Relaxed surfaces of ScPtGa2 (Cmcm)

Miller indices refer to the conventional cell with roughly a = 4.2 Å, b = 9.9 Å, c = 6.5 Å. A slab's termination, or an adsorbate's site, needn't be the most stable one. Unless it was free, the lattice is the bulk crystal's, which may come from another functional.

A (010) slab (12 Ga, 6 Pt and 6 Sc atoms), relaxed in r2SCAN:
24
Lattice="4.2306 0 0 0 6.5359 0 0 0 27.8927" pbc="T T F"
Sc 0 4.902 7.688
Ga 2.115 0.316 7.849
Ga 2.115 2.952 7.849
Pt 0 1.634 8.493
Pt 2.115 4.902 9.675
Ga 0 3.533 10.224
Ga 0 6.271 10.224
Sc 2.115 1.634 10.734
Sc 2.115 4.902 12.377
Ga 0 0.333 12.722
Ga 0 2.935 12.722
Pt 2.115 1.634 13.529
Pt 0 4.902 14.363
Ga 2.115 3.601 15.171
Ga 2.115 6.203 15.171
Sc 0 1.634 15.515
Sc 0 4.902 17.159
Ga 2.115 0.265 17.668
Ga 2.115 3.003 17.668
Pt 0 1.634 18.218
Pt 2.115 4.902 19.4
Ga 0 3.583 20.044
Ga 0 6.22 20.044
Sc 2.115 1.634 20.205

A (010) slab (12 Ga, 6 Pt and 6 Sc atoms), relaxed in r2SCAN:
24
Lattice="4.2306 0 0 0 6.5359 0 0 0 28.6086" pbc="T T F"
Pt 0 4.902 7.765
Ga 2.115 3.519 8.008
Ga 2.115 6.285 8.008
Sc 0 1.634 8.678
Sc 0 4.902 10.275
Ga 2.115 0.335 10.635
Ga 2.115 2.933 10.635
Pt 0 1.634 11.431
Pt 2.115 4.902 12.335
Ga 0 3.59 13.052
Ga 0 6.214 13.052
Sc 2.115 1.634 13.459
Sc 2.115 4.902 15.15
Ga 0 0.322 15.557
Ga 0 2.946 15.557
Pt 2.115 1.634 16.273
Pt 0 4.902 17.178
Ga 2.115 3.603 17.974
Ga 2.115 6.201 17.974
Sc 0 1.634 18.334
Sc 0 4.902 19.93
Ga 2.115 0.251 20.6
Ga 2.115 3.017 20.6
Pt 0 1.634 20.843

A (112) slab (20 Ga, 10 Pt and 10 Sc atoms), relaxed in r2SCAN:
40
Lattice="5.3169 0 0 -1.9506 10.1478 0 0 0 26.0293" pbc="T T F"
Ga 3.297 1.228 7.563
Ga -0.347 6.822 7.613
Ga 0.516 1.101 7.67
Ga 1.821 5.46 7.906
Sc 4.53 3.936 7.96
Pt 0.068 9.269 8.026
Pt 1.821 3.066 8.494
Sc 2.651 8.44 8.468
Pt 3.488 5.826 9.832
Ga -0.299 7.835 10.119
Sc 2.742 0.436 10.351
Ga 0.273 2.083 10.366
Ga 3.354 3.298 10.489
Sc 0.747 4.99 10.782
Pt 3.431 9.725 10.98
Ga 2.02 7.54 11.143
Pt 1.776 2.881 12.43
Ga 3.328 5.058 12.39
Ga 1.625 0.347 12.948
Sc -0.749 7.656 12.971
Sc 4.383 2.003 13.059
Ga 2.009 9.313 13.082
Ga 0.305 4.602 13.639
Pt 1.858 6.778 13.599
Ga 1.614 2.119 14.886
Pt -1.748 10.082 15.05
Sc 2.886 4.67 15.248
Ga 0.28 6.362 15.54
Ga 3.361 7.577 15.663
Sc 0.892 9.224 15.678
Ga 3.933 1.824 15.91
Pt 0.146 3.833 16.198
Pt 1.813 6.594 17.535
Sc 0.983 1.22 17.561
Pt 3.565 0.39 18.004
Ga 1.813 4.199 18.123
Sc -0.896 5.724 18.069
Ga 3.981 2.837 18.417
Ga 3.118 8.559 18.359
Ga 0.336 8.432 18.466

A (021) slab (12 Ga, 6 Pt and 6 Sc atoms), relaxed in r2SCAN:
24
Lattice="4.2306 0 0 2.1153 8.1555 0 0 0 25.9884" pbc="T T F"
Sc 4.231 1.374 7.777
Ga 4.231 7.74 7.9
Ga 2.116 3.983 8.302
Pt 2.116 6.568 8.54
Pt 4.231 3.136 9.731
Ga 4.231 5.681 9.668
Ga 2.116 1.622 9.864
Sc 2.116 7.925 10.795
Sc 2.116 4.376 11.346
Ga 4.23 2.503 12.197
Ga 4.23 6.611 12.188
Pt 2.116 1.026 12.392
Pt 2.115 6.004 13.597
Ga 4.231 0.419 13.8
Ga 4.231 4.527 13.791
Sc 2.115 2.653 14.642
Sc 4.23 7.26 15.193
Ga 2.115 5.408 16.125
Ga 4.23 1.349 16.32
Pt 4.23 3.894 16.257
Pt 2.114 0.462 17.448
Ga 2.115 3.047 17.687
Ga 2.115 7.446 18.089
Sc 4.23 5.656 18.211

A (041) slab (20 Ga, 10 Pt and 10 Sc atoms), relaxed in r2SCAN:
40
Lattice="4.2306 0 0 2.1153 13.9523 0 0 0 26.0368" pbc="T T F"
Ga 2.117 12.974 7.75
Ga 2.115 2.695 8.137
Ga 2.116 10.323 8.303
Pt 4.231 1.435 8.475
Sc 4.23 4.474 8.457
Pt 4.231 11.686 8.619
Sc 4.231 8.443 8.845
Ga 2.116 0.224 9.323
Ga 2.114 6.577 9.475
Ga 2.115 4.131 10.565
Pt 2.116 9.024 10.655
Sc 2.115 12.491 10.664
Pt 4.23 5.658 10.851
Ga 4.231 10.516 10.893
Sc 4.23 2.114 11.013
Ga 4.231 8.033 11.752
Ga 2.116 0.452 11.979
Sc 2.115 6.367 12.736
Pt 2.115 2.883 12.821
Ga 4.23 4.377 13.05
Ga 4.231 11.979 12.987
Pt 2.116 13.473 13.216
Sc 2.116 9.989 13.3
Ga 4.23 1.952 14.057
Ga 4.23 8.323 14.285
Sc 2.116 0.29 15.024
Ga 4.231 5.841 15.144
Pt 4.232 10.698 15.186
Sc 2.115 3.865 15.373
Pt 2.115 7.332 15.381
Ga 2.116 12.225 15.471
Ga 2.116 9.779 16.562
Ga 4.23 2.18 16.714
Sc 4.231 7.913 17.192
Pt 4.23 4.67 17.418
Pt 2.115 0.968 17.562
Sc 4.231 11.882 17.58
Ga 2.115 6.033 17.734
Ga 2.115 13.661 17.899
Ga 2.114 3.382 18.287
